Relaxed surfaces of NaMoSSe (P-1)

Miller indices refer to the conventional cell with roughly a = 6.8 Å, b = 6.8 Å, c = 7.5 Å, alpha = 76.8°, beta = 76.9°, gamma = 60.0°. A slab's termination, or an adsorbate's site, needn't be the most stable one. Unless it was free, the lattice is the bulk crystal's, which may come from another functional.

A (01-1) slab (12 Mo, 12 Na, 12 S and 12 Se atoms), relaxed in r2SCAN with the first 18 atoms held:
48
Lattice="6.8672 0 0 1.6274 10.1615 0 0 0 27.685" pbc="T T F"
Na 3.418 3.481 11.698
Na 6.852 3.481 11.698
S 1.724 5.451 12.348
S 5.078 5.739 12.321
Mo 7.035 7.126 13.03
Mo 3.183 7.225 12.969
Se 5.147 9.049 13.038
Se 1.606 9.227 13.027
Na 1.726 1.254 13.842
Na 5.159 1.254 13.842
Se 6.799 3.62 14.647
Se 3.473 3.441 14.658
Mo 1.896 5.444 14.716
Mo 4.912 5.543 14.655
S 3.355 7.218 15.337
S 6.868 6.93 15.364
Na 1.661 9.188 15.987
Na 5.095 9.188 15.987
Na 7.02 8.398 7.458
S 6.845 0.32 8.048
S 5.052 10.095 8.074
Se 3.395 3.604 8.619
Se 6.869 3.432 8.773
Mo 1.927 1.591 8.923
Mo 4.901 1.634 8.884
Na 5.081 5.78 9.519
Na 1.698 5.722 9.56
Se 6.858 7.921 10.292
Se 3.309 8.1 10.327
Mo 5.27 9.911 10.446
Mo 8.299 10.034 10.383
S 1.746 1.2 11.162
S 5.102 1.48 11.176
S 5.212 1.025 16.511
S 1.702 1.308 16.523
Mo 6.665 2.755 17.237
Mo 3.646 2.633 17.301
Se 1.759 4.583 17.367
Se 5.08 4.737 17.37
Na 3.438 6.963 18.118
Na 6.787 6.905 18.186
Mo 1.514 0.926 18.764
Mo 5.411 0.864 18.804
Se 5.074 9.252 18.912
Se 1.685 9.057 19.063
S 3.508 2.195 19.636
S 6.835 2.579 19.612
Na 1.986 4.238 20.182

A (01-1) slab (24 Mo, 24 Na, 24 S and 24 Se atoms), relaxed in r2SCAN:
96
Lattice="6.8672 0 0 3.2549 20.3231 0 0 0 27.685" pbc="T T F"
Na 8.501 18.516 7.446
Na 4.851 18.548 7.524
S 3.451 0.007 7.983
S 6.827 0.325 7.983
S 8.451 10.32 8.142
S 5.071 9.984 8.172
Se 3.397 3.634 8.616
Se 5.015 13.672 8.611
Se 6.875 3.427 8.72
Mo 4.913 1.666 8.833
Se 8.494 13.516 8.757
Mo 1.922 1.614 8.872
Mo 6.54 11.694 8.926
Mo 3.539 11.646 8.966
Na 1.664 5.959 9.276
Na 5.068 6.055 9.303
Na 3.291 15.739 9.547
Na 6.772 15.736 9.534
Se 8.485 18.055 10.23
Se 4.946 18.22 10.28
Mo 9.924 20.174 10.33
Se 6.862 7.949 10.418
Se 3.303 8.123 10.423
Mo 6.905 20.057 10.379
Mo 5.264 9.917 10.539
Mo 8.302 10.042 10.472
S 1.749 1.177 11.099
S 5.105 1.462 11.117
S 3.368 11.382 11.233
S 6.729 11.66 11.237
Na 3.437 3.585 11.601
Na 6.802 3.611 11.614
Na 5.029 13.623 11.641
Na 8.488 13.603 11.693
S 1.725 5.507 12.293
S 5.074 5.793 12.281
S 6.705 15.881 12.334
S 3.351 15.588 12.366
Mo 3.187 7.239 13.006
Mo 8.666 17.275 13.02
Mo 4.805 17.374 12.957
Se 6.778 19.177 12.975
Se 3.232 19.369 12.974
Mo 7.026 7.134 13.056
Se 5.146 9.053 13.139
Se 1.606 9.226 13.138
Na 1.693 1.314 13.791
Na 5.157 1.27 13.804
Na 3.387 11.355 13.894
Na 6.789 11.399 13.881
Se 3.473 3.443 14.547
Se 6.8 3.616 14.546
Mo 4.92 5.535 14.629
Mo 1.892 5.429 14.679
Se 5.102 13.623 14.711
Se 8.424 13.815 14.71
Mo 3.529 15.618 14.728
Mo 6.535 15.716 14.665
S 4.983 17.404 15.319
S 6.872 6.875 15.404
S 3.354 7.161 15.392
S 8.497 17.11 15.351
Na 3.305 19.368 16.044
Na 6.713 19.389 15.992
Na 1.642 9.084 16.084
Na 5.144 9.058 16.071
S 5.218 1.009 16.448
S 1.711 1.286 16.452
S 6.841 11.207 16.568
S 3.33 11.491 16.586
Mo 6.683 2.752 17.146
Mo 3.644 2.626 17.213
Se 1.776 4.546 17.262
Se 5.084 4.72 17.267
Mo 8.296 12.935 17.306
Mo 5.277 12.817 17.355
Se 3.388 14.772 17.405
Se 6.716 14.937 17.455
Na 5.043 17.253 18.138
Na 8.43 17.256 18.151
Na 6.878 6.614 18.382
Na 3.416 6.71 18.409
Mo 1.54 1.023 18.719
Mo 5.406 0.974 18.759
Mo 3.157 11.054 18.813
Mo 7.033 11.002 18.852
Se 6.707 19.476 18.928
Se 5.071 9.241 18.965
Se 1.682 9.034 19.069
Se 3.319 19.32 19.074
S 3.496 2.349 19.543
S 6.875 2.685 19.512
S 5.119 12.344 19.702
S 8.496 12.662 19.702
Na 3.483 14.444 20.161
Na 6.7 14.476 20.239

A (01-1) slab (12 Mo, 12 Na, 12 S and 12 Se atoms), relaxed in r2SCAN with the first 16 atoms held:
48
Lattice="6.8672 0 0 1.6274 10.1615 0 0 0 27.0625" pbc="T T F"
Na 3.418 3.481 11.698
Na 6.852 3.481 11.698
S 1.724 5.451 12.348
S 5.078 5.739 12.321
Mo 7.035 7.126 13.03
Mo 3.183 7.225 12.969
Se 5.147 9.049 13.038
Se 1.606 9.227 13.027
Na 1.726 1.254 13.842
Na 5.159 1.254 13.842
Se 6.799 3.62 14.647
Se 3.473 3.441 14.658
Mo 1.896 5.444 14.716
Mo 4.912 5.543 14.655
S 3.355 7.218 15.337
S 6.868 6.93 15.364
Na 6.874 8.355 7.437
Na 3.217 8.392 7.516
S 3.449 0.009 8.027
S 6.822 0.34 8.018
Se 3.39 3.643 8.634
Se 6.868 3.439 8.768
Mo 1.92 1.616 8.907
Mo 4.906 1.67 8.87
Na 1.666 5.702 9.597
Na 5.123 5.729 9.572
Se 6.858 7.935 10.262
Se 3.316 8.101 10.307
Mo 5.272 9.916 10.424
Mo 8.298 10.038 10.369
S 1.746 1.195 11.143
S 5.102 1.475 11.158
Na 1.669 9.147 16.148
Na 5.112 9.128 16.14
S 5.207 1.044 16.515
S 1.71 1.316 16.517
Mo 6.69 2.782 17.225
Mo 3.63 2.659 17.289
Se 1.77 4.624 17.328
Se 5.084 4.773 17.336
Na 6.847 6.825 18.44
Na 3.423 6.824 18.61
Mo 5.39 1.026 18.826
Mo 1.557 1.081 18.786
Se 5.079 9.355 19.014
Se 1.696 9.212 19.075
S 3.493 2.392 19.629
S 6.878 2.718 19.595

A (010) slab (8 Mo, 8 Na, 8 S and 8 Se atoms), relaxed in r2SCAN with the first 12 atoms held:
32
Lattice="6.8672 0 0 -1.757 7.139 0 0 0 27.0278" pbc="T T F"
S 1.758 4.467 11.321
Mo -0.199 2.932 11.587
Mo 3.653 2.89 11.695
Se 1.689 1.39 12.736
Se 5.23 1.254 12.852
Na 1.726 6.154 13.514
Na 5.159 6.154 13.514
Se -0.021 3.915 14.176
Se 3.52 3.779 14.292
Mo 1.555 2.279 15.333
Mo 5.407 2.237 15.441
S 3.451 0.702 15.707
Na 1.535 6.9 7.37
Se 3.408 4.774 7.891
Se 0.02 4.682 8.151
Mo 4.925 3.398 9.306
Mo 1.935 3.36 9.352
S -0.037 1.788 9.504
S 3.469 1.539 9.681
Na -0.092 6.698 10.334
Na 3.479 6.678 10.266
S 5.112 4.699 11.206
S 0.094 0.468 15.841
Na 0.044 5.633 16.722
Na 3.417 5.677 16.678
S 1.747 3.613 17.31
S 5.238 3.403 17.543
Mo 0.296 1.784 17.733
Mo 3.265 1.805 17.68
Se 5.194 0.51 18.911
Se 1.809 0.351 19.097
Na 4.981 5.389 19.621

A (001) slab (8 Mo, 8 Na, 8 S and 8 Se atoms), relaxed in r2SCAN with the first 12 atoms held:
32
Lattice="6.8672 0 0 -3.3844 6.1829 0 0 0 28.9157" pbc="T T F"
Se 3.446 6.174 12.237
Se 3.504 0.127 12.353
S 1.725 3.033 12.443
S -1.629 3.26 12.623
Na 1.757 1.137 14.458
Na 5.191 1.137 14.458
Na 0.065 4.229 14.458
Na 3.498 4.229 14.458
S 1.759 5.198 16.292
S -1.595 5.424 16.473
Se 0.01 2.148 16.563
Se 3.551 2.284 16.679
Na 1.997 3.086 7.794
Na -0.13 6.129 7.763
S -0.027 4.003 9.227
Se 5.122 1.022 9.499
S 3.541 4.326 9.45
Se 1.779 1.143 9.698
Mo -0.178 2.399 10.947
Mo 1.548 4.793 10.884
Mo -1.452 4.905 10.921
Mo 3.686 2.532 10.969
Mo 3.305 5.935 17.947
Mo 1.577 3.55 18.001
Mo -1.4 3.675 18.032
Mo 0.3 6.05 17.974
Se 1.674 1.096 19.235
Se 5.278 1.306 19.376
S 3.506 4.146 19.453
S 0.14 4.423 19.707
Na 3.26 2.078 21.113
Na 2.175 5.526 21.196

A (02-1) slab (16 Mo, 16 Na, 16 S and 16 Se atoms), relaxed in r2SCAN with the first 16 atoms held:
64
Lattice="6.8672 0 0 -0.1295 16.4383 0 0 0 25.8568" pbc="T T F"
Mo 6.669 1.172 12.593
Mo 3.653 1.092 12.678
Se 1.606 10.932 12.712
S 5.112 2.966 12.815
Se 5.147 10.763 12.769
S 1.758 2.695 12.917
Na -0.016 5.038 12.928
Na 3.418 5.038 12.928
S 5.078 7.381 12.94
Na -0.08 13.257 12.928
Na 3.353 13.257 12.928
S 1.724 7.11 13.041
Se 5.101 15.582 13.145
Se 1.559 15.751 13.088
Mo 3.183 8.984 13.178
Mo 0.168 8.904 13.263
Se 5.021 14.193 7.204
Na 0.013 8.62 7.534
Se 1.634 14.056 7.473
Na 3.221 8.672 7.591
S 1.585 10.872 7.56
S 5.08 10.546 7.65
Na -0.063 16.269 7.69
Na 3.282 16.303 7.658
Mo 6.534 12.365 8.038
Mo 3.556 12.328 8.087
Se 3.402 4.277 9.821
Se 0.012 4.135 10.043
Mo 5.271 10.927 10.037
Mo 1.429 11.036 9.956
S 6.837 0.893 10.19
Na 1.671 6.573 10.245
Na 5.134 6.59 10.223
S 3.449 0.591 10.29
S 6.72 12.794 10.296
Na 1.604 14.89 10.341
Na 5.044 14.928 10.305
Se -0.01 8.965 10.393
Se 3.313 9.134 10.384
S 3.376 12.519 10.354
Mo 4.918 2.446 10.598
Mo 1.935 2.417 10.664
Mo 4.913 7.702 15.181
Se 3.515 1.1 15.349
Se 6.821 1.23 15.298
Mo 1.928 7.663 15.252
S 3.388 9.537 15.477
S 0.01 9.233 15.6
S 3.319 14.114 15.604
S -0.059 13.852 15.693
Se -0.039 5.981 15.815
Mo 1.449 15.743 15.798
Na 1.716 3.445 15.887
Mo 5.228 15.653 15.881
Se 3.453 5.825 15.973
Na 1.681 11.637 16.162
Na 5.177 3.4 16.362
Na 5.19 11.504 16.482
Mo 3.16 14.774 17.802
Mo 0.052 14.729 17.859
S 1.711 0.109 18.042
S 5.064 16.325 18.135
Se 1.662 12.985 18.712
Se 5.021 13.182 18.729
